Relaxed structures: Zn0.375Cd0.625Se/Hg0.4375Mg0.5625S0.1875Se0.8125 on InP(001)

Each layer is strained to the substrate's lattice, and an alloy is one quasirandom cell.

Bulk Hg0.4375Mg0.5625S0.1875Se0.8125, strained in its (001) plane (7 Hg, 9 Mg, 3 S and 13 Se atoms), relaxed in r2SCAN+rVV10:
32
Lattice="8.3226 0 0 0 8.3226 0 0 0 12.215" pbc="T T T"
Hg 4.176 4.222 0.737
Hg 8.318 4.188 0.769
Hg 0.041 8.284 0.833
Mg 4.103 8.289 0.822
Se 6.168 0.013 2.346
S 2.156 8.242 2.295
Se 2.09 4.224 2.382
Se 6.242 4.184 2.425
Hg 2.131 1.998 3.816
Mg 2.089 6.339 3.82
Mg 6.239 2.074 3.869
Mg 6.226 6.289 3.878
Se 0.02 6.368 5.298
Se 8.3 2.021 5.386
Se 4.13 6.239 5.359
Se 4.228 2.044 5.458
Hg 0.034 4.221 6.877
Mg 4.064 4.166 6.866
Mg 0.07 8.322 6.939
Mg 4.097 8.271 6.917
S 2.089 8.227 8.322
Se 6.243 8.211 8.312
S 2.141 4.231 8.375
Se 6.149 4.219 8.373
Hg 2.112 2.06 9.759
Mg 2.095 6.242 9.803
Hg 6.216 2.03 9.87
Mg 6.228 6.241 9.928
Se 0.031 6.25 11.316
Se 0.037 2.058 11.42
Se 4.13 6.35 11.368
Se 4.124 2.013 11.501

A superlattice of the two layers (15 Cd, 11 Hg, 13 Mg, 4 S, 44 Se and 9 Zn atoms), relaxed in r2SCAN:
96
Lattice="8.3226 0 0 0 8.3226 0 0 0 36.3458" pbc="T T T"
Zn 8.313 0.044 0.807
Cd 0.01 4.125 0.776
Cd 4.164 4.125 0.818
Cd 4.177 0.037 0.858
Se 1.958 0.131 2.279
Se 6.376 0.116 2.31
Se 2.077 4.044 2.407
Se 6.26 4.046 2.411
Zn 2.047 2.047 3.828
Zn 6.288 2.05 3.831
Cd 2.041 6.29 3.775
Cd 6.302 6.273 3.802
Se 4.167 1.957 5.129
Se 0.009 2.08 5.258
Se 4.164 6.344 5.309
Se 0.019 6.233 5.44
Zn 0.017 0.034 6.671
Zn 4.175 0.033 6.668
Zn 0.017 4.115 6.697
Cd 4.169 4.102 6.691
Se 2.092 0.019 8.009
Se 6.257 0.017 8.004
Se 6.373 4.161 8.144
Se 1.971 4.16 8.153
Cd 2.028 2.037 9.689
Cd 6.307 2.037 9.683
Cd 2.031 6.304 9.696
Cd 6.302 6.303 9.692
Se 4.168 2.083 11.19
Se 4.166 6.242 11.242
Se 0.004 1.966 11.36
Se 0.003 6.37 11.408
Cd 4.153 0.029 12.818
Cd 4.163 4.132 12.819
Cd 8.316 4.144 12.844
Zn 0.003 0.035 12.858
Se 1.98 0.1 14.319
Se 6.336 0.111 14.304
Se 2.089 4.058 14.435
Se 6.226 4.062 14.446
Zn 2.057 2.049 15.827
Zn 6.234 2.042 15.829
Cd 6.245 6.294 15.841
Cd 2.074 6.271 15.853
Se 4.146 1.964 17.18
Se 8.308 2.033 17.187
Se 8.316 6.239 17.428
Se 4.164 6.352 17.429
Hg 4.179 4.077 18.782
Mg 4.099 0.076 18.933
Hg 8.287 4.043 18.907
Hg 0.006 0.057 18.989
S 2.156 8.292 20.397
Se 6.134 0.046 20.484
Se 6.204 4.134 20.542
Se 2.104 4.173 20.456
Mg 2.105 6.323 21.846
Mg 6.208 6.268 21.945
Hg 2.138 2.005 21.977
Mg 6.233 2.071 22.021
Se 0.028 6.377 23.337
Se 4.119 6.247 23.424
Se 8.297 2.014 23.517
Se 4.234 2.063 23.601
Hg 0.019 4.256 24.941
Mg 4.074 4.203 24.961
Mg 0.08 8.294 25.03
Mg 4.098 8.265 24.993
S 2.14 4.246 26.439
S 2.1 8.23 26.398
Se 6.24 8.204 26.387
Se 6.148 4.239 26.464
Hg 2.123 2.081 27.82
Hg 6.201 2.031 27.938
Mg 2.114 6.246 27.855
Mg 6.214 6.254 28.016
Se 0.043 6.248 29.34
Se 4.119 6.353 29.444
Se 0.038 2.059 29.475
Se 4.117 2.023 29.592
Hg 0.01 4.2 31.016
Hg 4.161 4.237 31.049
Hg 0.044 8.265 31.075
Mg 4.073 8.286 31.108
S 2.131 8.207 32.577
Se 6.172 8.282 32.582
Se 6.272 4.207 32.691
Se 2.063 4.268 32.684
Hg 2.078 1.996 34.042
Mg 6.283 2.046 34.027
Mg 6.265 6.288 34.176
Mg 2.06 6.358 34.165
Se 4.255 2.068 35.545
Se 8.266 1.955 35.627
Se 4.157 6.257 35.612
Se 0.004 6.37 35.707
